Relaxed structures from a DFT study of interstitial N in AlN (P63mc)

They can include metastable forms, forms that only their symmetry keeps from distorting, and reference structures, such as a clean host or a free molecule. Many lattices were held, and may come from another functional. Learned potentials proposed many of the starting structures, and made any amorphous part.

A supercell with the defect (80 Al and 81 N atoms, charge +1, net moment 2 μB), relaxed in HSE06:
161
Lattice="-12.4285 0 0 6.2142 -5.3817 9.9579 -1.5536 13.4542 0" pbc="T T T"
Al -6.217 1.794 -0.001
Al -3.106 1.796 0
Al -4.663 4.482 0.002
Al -12.431 7.177 0
Al -6.211 7.18 0.003
Al -7.767 9.865 -0.001
Al -4.662 9.868 0
N -10.875 -0.4 1.489
N -7.781 -0.912 1.909
N -4.661 -0.891 1.894
N -1.542 -0.91 1.91
N -6.22 1.783 1.899
N -3.104 1.788 1.9
N -9.286 1.867 1.882
N -0.037 1.867 1.882
N -10.876 4.493 1.899
N -7.745 4.501 1.896
N -4.665 4.473 1.902
N -1.574 4.503 1.893
N -9.307 7.144 1.898
N -3.127 7.147 1.898
N -6.208 7.179 1.907
N -0.004 7.163 1.901
N -10.84 9.784 1.896
N -1.592 9.785 1.896
N -7.766 9.864 1.907
N -4.663 9.867 1.907
N -12.43 12.034 2.243
Al -7.773 0.901 2.491
Al -4.661 0.902 2.487
Al -1.55 0.904 2.492
Al -10.876 1.193 2.516
Al -9.296 3.647 2.486
Al -6.213 3.578 2.486
Al -3.109 3.585 2.486
Al -0.028 3.647 2.488
Al -10.875 6.28 2.489
Al -7.75 6.278 2.495
Al -4.671 6.26 2.495
Al -1.564 6.281 2.489
Al -9.289 8.912 2.488
Al -3.143 8.912 2.489
Al -0.002 8.941 2.498
Al -6.212 8.967 2.496
Al -7.746 11.663 2.485
Al -4.683 11.665 2.486
Al -10.668 11.47 2.621
Al -1.763 11.47 2.621
N -6.214 -1.786 4.38
N -3.109 -1.785 4.381
N -7.773 0.894 4.389
N -4.661 0.899 4.387
N -1.55 0.895 4.389
N 1.552 0.891 4.357
N -9.324 3.589 4.385
N -6.217 3.581 4.385
N -3.105 3.586 4.386
N -0.001 3.59 4.387
N -7.763 6.277 4.402
N -4.667 6.273 4.402
N -1.554 6.277 4.389
N 1.552 6.278 4.389
N -9.322 8.958 4.385
N -6.215 8.971 4.403
N -3.109 8.958 4.386
N -0.001 8.967 4.4
N -9.283 -1.827 4.461
N -0.041 -1.827 4.461
Al -7.747 -0.887 5.013
Al -4.661 -0.892 4.977
Al -1.576 -0.886 5.013
Al 1.552 -0.916 4.969
Al -9.315 1.796 4.986
Al -6.214 1.792 4.978
Al -3.108 1.795 4.977
Al -0.01 1.798 4.987
Al -7.765 4.476 4.975
Al -4.662 4.472 4.971
Al -1.557 4.484 4.982
Al 1.552 4.487 4.981
Al -9.324 7.168 4.977
Al -6.214 7.175 4.988
Al -3.107 7.166 4.977
Al -0.002 7.166 4.985
Al -1.56 9.827 5.026
Al 1.557 9.827 5.026
Al -7.779 9.875 4.961
Al -4.651 9.875 4.962
N -6.24 -3.564 6.849
N -3.084 -3.564 6.85
N 0.001 -3.6 6.907
N 3.104 -3.599 6.907
N -7.769 -0.885 6.895
N -4.661 -0.893 6.874
N -1.554 -0.885 6.896
N 1.552 -0.897 6.866
N -6.217 1.794 6.877
N -3.105 1.793 6.876
N 0.004 1.796 6.877
N 3.1 1.792 6.876
N -7.771 4.472 6.872
N -4.66 4.472 6.87
N -1.554 4.484 6.881
N 1.553 4.486 6.879
N -9.33 7.178 6.874
N -6.215 7.186 6.918
N -3.1 7.177 6.874
N -0.001 7.172 6.886
Al -7.796 6.261 7.431
Al -4.635 6.26 7.43
Al -6.215 9.039 7.379
Al -6.217 -1.777 7.468
Al -3.106 -1.777 7.468
Al 0 -1.793 7.469
Al 3.105 -1.792 7.469
Al -7.77 0.907 7.475
Al -4.661 0.902 7.466
Al -1.551 0.907 7.475
Al 1.551 0.893 7.471
Al -6.215 3.584 7.466
Al -3.104 3.583 7.466
Al 0.001 3.59 7.47
Al 3.1 3.584 7.467
Al -1.552 6.276 7.473
Al 1.551 6.278 7.472
Al -3.113 8.968 7.473
Al -0.001 8.96 7.49
Al 3.111 8.969 7.473
N -4.662 -4.374 9.248
N -7.773 6.275 9.338
N -4.658 6.275 9.338
N -1.565 -4.486 9.375
N 1.553 -4.485 9.381
N 4.67 -4.485 9.376
N -6.221 -1.764 9.362
N -3.102 -1.764 9.363
N 0 -1.794 9.368
N 3.104 -1.792 9.368
N -4.661 0.909 9.366
N -1.547 0.91 9.369
N 1.549 0.894 9.368
N 4.655 0.911 9.37
N -6.216 3.593 9.37
N -3.105 3.59 9.367
N 0.001 3.592 9.371
N 3.102 3.589 9.367
N -1.56 6.281 9.377
N 1.559 6.283 9.376
Al -6.215 7.258 9.577
Al -6.219 -3.551 9.929
Al -3.104 -3.552 9.929
Al -4.66 4.479 9.949
Al 4.657 4.478 9.949
Al -4.662 -0.881 9.952
Al -1.544 -0.882 9.952
Al 4.65 -0.882 9.951
Al -3.104 1.793 9.953
Al 3.099 1.792 9.955
Al -3.118 7.174 9.956
Al -0.001 7.177 9.954
Al 3.116 7.176 9.956
